Relaxed surfaces of NaMg6O12Sn2RbK2 (C2/m)

Miller indices refer to the conventional cell with roughly a = 5.4 Å, b = 9.3 Å, c = 22.6 Å, beta = 99.2°. A slab's termination, or an adsorbate's site, needn't be the most stable one. Unless it was free, the lattice is the bulk crystal's, which may come from another functional.

A (110) slab (20 K, 60 Mg, 10 Na, 120 O, 10 Rb and 20 Sn atoms), relaxed in r2SCAN+rVV10 with the first 94 atoms held:
240
Lattice="5.3966 0 0 1.7681 22.4173 0 0 0 39.5896" pbc="T T F"
O 3.487 -0.001 15.346
O 4.288 11.325 15.346
Mg 3.527 21.395 15.487
K 2.662 9.345 15.623
O 1.775 20.121 15.7
Mg 5.334 18.831 15.831
O 0.901 7.351 15.932
O 3.542 17.833 15.986
Mg 4.48 6.356 16.06
Rb 1.716 15.808 16.192
O 2.661 5.128 16.269
Mg 0.872 3.797 16.374
O 4.432 2.782 16.617
Mg 2.674 1.492 16.716
Sn 3.565 12.7 16.711
O 5.261 13.883 16.697
O 0.932 0.249 16.968
O 1.84 11.571 16.995
Mg 6.263 21.605 17.007
K 5.385 9.556 17.149
O 4.388 20.278 17.201
O 3.568 7.568 17.449
Sn 2.646 19.048 17.374
O 6.26 18.044 17.515
Sn 1.785 6.564 17.59
O 5.44 5.335 17.763
K 4.443 16.057 17.815
O 1.731 2.946 17.996
Mg 3.565 4.008 17.957
O 2.591 14.041 17.969
Mg 5.386 1.703 18.248
O 3.628 0.413 18.347
O 4.567 11.729 18.267
Sn 6.263 12.913 18.253
Mg 3.559 21.816 18.59
O 1.771 20.484 18.695
Rb 2.715 9.805 18.772
Mg 5.348 19.256 18.904
O 0.89 7.78 18.978
O 3.531 18.262 19.032
Mg 4.494 6.781 19.133
O 2.656 5.492 19.264
K 1.77 16.267 19.341
Mg 0.905 4.217 19.477
O 4.573 3.196 19.618
O 5.54 14.287 19.618
Na 2.677 1.917 19.795
Na 3.561 13.126 19.795
O 0.782 0.638 19.972
O 1.583 11.964 19.971
Mg 6.218 22.034 20.113
K 5.353 9.984 20.248
O 4.467 20.76 20.326
Mg 2.628 19.471 20.457
O 3.592 7.99 20.558
O 6.233 18.472 20.611
Mg 1.775 6.995 20.685
Rb 4.408 16.447 20.818
O 5.352 5.767 20.894
Mg 3.564 4.436 20.999
O 1.727 3.421 21.242
Mg 5.365 2.131 21.341
Sn 6.257 13.339 21.337
O 2.556 14.522 21.322
O 3.623 0.888 21.594
O 4.532 12.21 21.621
Mg 3.557 22.244 21.632
K 2.68 10.195 21.774
O 1.683 20.917 21.827
Sn 5.338 19.687 22
O 0.863 8.207 22.075
O 3.555 18.683 22.14
Sn 4.476 7.203 22.215
O 2.735 5.974 22.388
K 1.737 16.696 22.441
O 4.423 3.585 22.621
Mg 0.86 4.647 22.583
O 5.282 14.68 22.595
Mg 2.681 2.342 22.874
O 1.862 12.368 22.893
Sn 3.557 13.552 22.878
O 0.922 1.052 22.973
Mg 4.482 0.037 23.216
O 4.462 21.123 23.321
Rb 5.406 10.444 23.397
Mg 2.642 19.895 23.53
O 3.581 8.419 23.604
O 6.222 18.901 23.657
Mg 1.789 7.42 23.758
O 5.347 6.131 23.89
K 4.461 16.906 23.967
Mg 3.596 4.856 24.102
O 1.867 3.835 24.243
O 2.835 14.926 24.244
K 4.465 14.323 7.606
Rb 1.638 7.854 7.668
O 5.553 10.17 7.972
O 6.439 17.004 8.042
O 4.137 19.267 8.147
O 2.527 12.812 8.226
Sn 2.601 18.109 8.379
Sn 1.134 11.589 8.801
O 1.42 1.862 9.034
Mg 3.099 2.688 9.162
Mg 5.366 0.55 9.446
O 5.582 21.767 9.404
O 5.898 6.385 9.519
Mg 3.954 20.7 9.519
K 1.77 15.013 9.617
Mg 5.364 18.054 9.588
O 3.618 16.965 9.674
O 1.726 19.206 9.787
O 5.564 12.902 10.024
Mg 4.326 5.512 10.149
O 2.703 4.269 10.211
K 5.098 8.752 10.318
Na 3.616 11.913 10.262
O 4.466 2.078 10.436
Mg 0.84 3.062 10.535
O 1.721 10.671 10.507
Na 2.688 0.682 10.762
O 2.687 21.806 10.811
Mg 6.377 20.728 10.936
Mg 1.609 5.874 11.138
O 4.51 19.486 11.161
O 3.448 6.769 11.326
Rb 4.447 15.092 11.279
Mg 2.65 18.166 11.301
O 6.253 17.136 11.353
O 5.306 4.511 11.689
Mg 3.51 3.272 11.927
Sn 6.304 12.028 11.918
O 2.578 13.202 11.904
O 1.694 2.176 12.139
K 2.585 8.931 12.214
O 4.573 10.951 12.165
Mg 5.39 0.862 12.338
Mg 3.646 20.941 12.476
O 5.467 22.054 12.453
O 0.8 6.931 12.749
Sn 5.379 18.356 12.749
O 1.73 19.617 12.661
O 3.599 17.348 12.89
Sn 4.409 6.011 12.992
K 1.779 15.36 13.08
O 5.306 13.361 13.184
O 2.766 4.708 13.273
O 4.434 2.334 13.45
Mg 0.866 3.454 13.447
O 1.897 11.088 13.505
Sn 3.593 12.247 13.538
Mg 2.711 1.084 13.722
O 2.73 22.19 13.78
Rb 5.399 9.176 14.01
Mg 6.28 21.122 14.024
O 4.495 19.818 14.091
Mg 2.671 18.579 14.292
O 3.551 7.204 14.373
O 6.248 17.589 14.413
Mg 1.767 6.185 14.473
K 4.499 15.58 14.635
O 5.353 4.901 14.662
Mg 3.591 3.638 14.919
O 2.869 13.611 14.926
O 1.876 2.561 15.041
Na 6.275 12.472 15.107
Na 5.378 1.285 15.221
Na 5.373 2.549 24.368
O 3.479 1.273 24.548
Na 6.245 13.779 24.483
Mg 1.764 0.196 24.671
O 4.253 12.641 24.663
O 1.77 21.351 24.927
K 2.624 10.672 24.955
Mg 5.356 20.067 25.117
O 0.874 8.662 25.177
O 3.571 19.047 25.216
Mg 4.452 7.672 25.298
O 2.628 6.434 25.499
Mg 0.842 5.13 25.565
Rb 1.723 17.075 25.579
O 4.393 4.061 25.81
Mg 2.643 2.75 25.868
Mg 4.488 0.38 26.143
O 0.921 1.5 26.14
Sn 3.53 14.005 26.051
O 5.225 15.164 26.084
O 4.357 21.544 26.316
O 1.816 12.891 26.406
K 5.343 10.891 26.509
Sn 2.714 20.241 26.598
O 3.524 8.903 26.699
Sn 1.744 7.895 26.84
O 6.323 19.32 26.841
O 5.393 6.634 26.928
O 1.656 4.198 27.137
Mg 3.477 5.31 27.113
Mg 5.361 2.972 27.252
O 2.549 15.301 27.424
K 4.537 17.321 27.376
O 3.66 1.658 27.451
Mg 1.844 0.563 27.663
O 4.545 13.049 27.685
Sn 6.215 14.224 27.671
O 1.816 21.74 27.901
O 0.87 9.116 28.236
Mg 4.473 8.085 28.288
Rb 2.675 11.159 28.311
O 3.675 19.482 28.264
O 2.613 6.766 28.428
Mg 5.514 20.377 28.451
Mg 0.746 5.523 28.654
Na 2.666 3.152 28.828
O 4.436 4.445 28.779
Mg 4.515 0.772 29.055
O 5.402 15.581 29.083
O 0.889 1.756 29.153
Na 3.507 14.338 29.327
K 2.024 17.5 29.272
Mg 2.797 20.739 29.44
O 4.42 21.982 29.378
O 1.559 13.35 29.565
O 5.396 7.046 29.802
O 3.505 9.287 29.916
Mg 1.759 8.197 30.001
K 5.352 11.238 29.973
Mg 5.385 3.284 30.144
Mg 3.169 5.552 30.071
O 6.621 19.866 30.07
O 1.541 4.484 30.186
Mg 2.256 1.146 30.428
O 3.934 1.972 30.556
Sn 5.989 14.662 30.789
Sn 4.522 8.143 31.21
O 2.986 6.985 31.442
O 4.595 13.439 31.364
O 6.08 9.247 31.547
O 1.569 16.081 31.617
Rb 5.484 18.398 31.922
K 2.657 11.929 31.983

A (112) slab (20 K, 60 Mg, 10 Na, 120 O, 10 Rb and 20 Sn atoms), relaxed in r2SCAN+rVV10 with the first 94 atoms held:
240
Lattice="5.3966 0 0 1.7541 25.4372 0 0 0 36.2729" pbc="T T F"
O 3.569 18.748 14.224
Mg 0.886 2.784 14.266
Rb 2.729 9.253 14.315
Sn 1.799 5.805 14.392
O 4.476 21.451 14.436
O 1.597 11.701 14.647
O 5.255 24.31 14.69
O 4.446 1.927 14.862
O 5.454 4.722 15.001
O 2.57 14.575 14.975
Mg 2.656 20.383 15.077
O 0.904 7.442 15.244
K 1.751 17.006 15.226
Mg 3.527 23.41 15.193
Mg 2.688 0.761 15.423
Sn 6.271 13.478 15.419
K 5.367 9.957 15.625
O 6.236 19.503 15.558
Mg 3.579 3.557 15.665
Mg 4.508 6.568 15.751
O 1.775 22.3 15.855
O 1.745 2.582 16.086
O 4.546 12.53 16.094
O 5.296 15.185 16.103
O 2.7 25.133 16.11
O 2.67 5.414 16.342
Mg 5.334 21.147 16.446
Mg 6.263 24.158 16.532
O 3.606 8.212 16.639
K 4.475 17.758 16.571
Mg 5.4 1.516 16.774
Sn 3.571 14.237 16.777
Mg 0.919 4.305 17.003
K 2.694 10.708 16.97
O 3.542 20.273 16.953
Mg 1.789 7.332 17.119
O 1.876 13.14 17.222
O 4.388 22.993 17.196
O 3.642 0.35 17.335
O 4.587 3.405 17.506
O 2.849 16.014 17.55
O 5.366 6.264 17.76
Sn 2.646 21.91 17.804
Rb 1.716 18.462 17.882
Mg 3.559 24.93 17.931
O 0.877 8.966 17.973
Na 2.691 2.278 18.136
Na 6.267 14.996 18.136
Mg 3.578 5.062 18.342
O 6.26 21.026 18.3
Rb 5.42 11.53 18.391
Sn 4.49 8.082 18.469
O 1.771 23.728 18.513
O 4.288 13.979 18.723
O 0.796 1.15 18.767
O 1.741 4.205 18.938
O 2.749 7 19.077
O 5.261 16.853 19.051
Mg 5.348 22.66 19.154
Mg 4.464 0.25 19.27
O 3.595 9.719 19.32
K 4.443 19.284 19.303
Mg 5.379 3.039 19.499
Sn 3.565 15.755 19.496
O 3.531 21.781 19.634
Mg 0.874 5.834 19.741
K 2.662 12.235 19.702
Mg 1.803 8.845 19.827
O 4.467 24.578 19.931
O 3.637 1.973 20.187
O 4.437 4.859 20.163
O 1.84 14.808 20.17
O 2.591 17.462 20.179
O 5.361 7.692 20.418
Mg 2.628 23.425 20.522
Mg 1.803 0.998 20.608
K 1.77 20.035 20.648
O 0.901 10.489 20.715
Mg 2.695 3.794 20.85
Sn 6.263 16.514 20.854
K 5.385 12.986 21.046
O 6.233 22.551 21.029
Mg 3.61 6.582 21.08
Mg 4.48 9.61 21.196
O 4.567 15.417 21.298
O 7.079 25.27 21.272
O 0.936 2.628 21.411
O 1.881 5.682 21.583
O 5.54 18.291 21.626
O 2.661 8.541 21.837
Sn 5.338 24.188 21.881
Mg 4.496 1.771 22.007
O 3.568 11.244 22.049
Rb 4.408 20.74 21.958
K 2.113 5.522 7.522
O 4.996 9.867 7.47
K 4.665 12.255 7.553
O 2.315 20.877 8.121
Sn 3.488 9.398 8.544
Mg 5.236 16.806 8.513
O 2.442 0.977 8.596
O 3.56 3.914 8.575
O 2.233 7.953 8.598
O 3.602 15.853 8.619
Mg 6.187 19.904 8.708
Mg 6.926 22.477 8.957
O 2.798 11.222 9.126
O 4.594 18.54 9.103
Mg 0.827 0.188 9.188
Mg 1.978 2.793 9.17
Rb 1.81 13.674 9.227
Rb 5.095 6.659 9.291
O 5.313 21.394 9.506
O 6.562 24.313 9.459
Na 0.841 10.126 9.677
Sn 2.785 17.386 9.695
Mg 3.503 20.61 9.663
O 0.956 4.426 9.805
O 5.401 1.806 9.871
O 6.416 16.384 9.953
Na 4.455 23.407 9.973
Mg 3.6 0.662 10.196
Sn 4.546 3.618 10.292
O 1.835 19.086 10.322
O 4.287 9.279 10.42
O 5.282 12.157 10.653
O 2.548 22.079 10.724
K 4.504 14.546 10.996
O 3.496 25.142 10.972
O 2.802 2.536 11.059
Mg 5.402 18.216 11.091
O 3.697 5.21 11.23
K 2.538 7.41 11.249
Sn 3.587 11.1 11.172
Mg 6.17 21.309 11.337
O 3.65 17.178 11.459
Mg 1.775 24.064 11.472
Mg 0.896 1.41 11.717
Mg 1.859 4.351 11.673
O 2.583 12.86 11.785
O 1.863 10.218 11.856
O 4.501 19.992 11.851
O 4.441 0.34 12.075
O 5.375 22.928 12.117
O 5.415 3.194 12.352
K 1.823 15.382 12.405
Mg 2.68 18.918 12.41
Mg 3.578 21.962 12.498
O 0.934 5.945 12.564
Sn 0.895 11.898 12.588
K 5.313 8.251 12.697
Mg 4.487 24.783 12.747
Mg 3.632 2.121 12.95
O 6.296 17.977 12.87
O 4.581 10.851 12.983
Mg 4.533 5.066 13.051
O 1.691 20.691 13.125
O 2.67 23.516 13.327
O 5.578 13.681 13.389
O 1.912 1.144 13.498
O 2.695 4.005 13.728
Rb 4.448 16.14 13.774
Sn 5.354 19.639 13.758
O 3.572 6.715 13.916
Mg 6.254 22.724 13.924
Na 3.574 12.68 13.987
Na 5.396 0.042 14.098
Na 5.383 4.513 22.175
Mg 0.882 7.268 22.349
Na 3.563 17.312 22.286
O 3.564 23.277 22.357
O 2.687 0.55 22.545
Sn 1.783 10.353 22.515
Rb 2.689 13.852 22.498
O 3.471 3.411 22.775
O 4.467 6.476 22.946
O 1.559 16.311 22.884
O 5.445 9.301 23.148
Mg 2.604 24.926 23.222
Mg 1.751 2.434 23.323
O 2.556 19.142 23.29
O 0.841 12.016 23.403
Mg 2.65 5.209 23.526
K 1.823 21.742 23.576
Sn 6.242 18.094 23.685
O 6.203 24.047 23.709
Mg 3.559 8.03 23.775
O 5.364 1.361 23.921
Mg 4.457 11.075 23.863
K 5.313 14.611 23.868
O 0.942 4.215 24.198
O 1.761 7.064 24.156
O 2.635 10.001 24.421
O 5.274 19.774 24.417
O 4.554 17.132 24.488
Mg 3.523 0.204 24.6
Mg 4.487 3.145 24.556
Mg 5.361 5.929 24.801
O 3.487 12.815 24.814
Mg 0.966 8.683 24.936
K 4.599 22.583 25.024
O 3.439 24.782 25.043
Sn 3.55 18.892 25.101
O 2.581 2.019 25.214
Mg 1.735 11.776 25.182
O 3.641 4.85 25.301
K 2.632 15.447 25.277
O 4.589 7.914 25.548
O 1.855 17.835 25.62
O 2.85 20.713 25.853
Sn 0.837 0.937 25.981
O 5.302 10.906 25.951
Mg 1.782 3.893 26.077
Na 2.682 6.586 26.3
O 6.117 13.608 26.319
O 5.378 2.749 26.402
O 4.427 0.129 26.468
Mg 3.633 9.382 26.61
Sn 4.352 12.607 26.578
Na 6.296 19.866 26.596
O 0.575 5.679 26.814
O 1.824 8.599 26.767
Rb 5.327 16.318 27.046
Rb 2.041 23.334 26.982
Mg 3.405 1.762 27.103
Mg 4.555 4.367 27.085
O 4.338 18.77 27.147
O 2.543 11.453 27.17
Mg 5.608 7.515 27.316
Mg 0.95 10.089 27.565
O 1.823 0.641 27.698
O 2.941 3.578 27.677
O 3.534 14.139 27.654
Sn 3.649 20.594 27.729
O 4.904 22.039 27.675
Mg 1.901 13.186 27.76
O 4.822 9.115 28.152
K 2.472 17.737 28.72
O 2.141 20.126 28.803
K 5.024 24.471 28.751
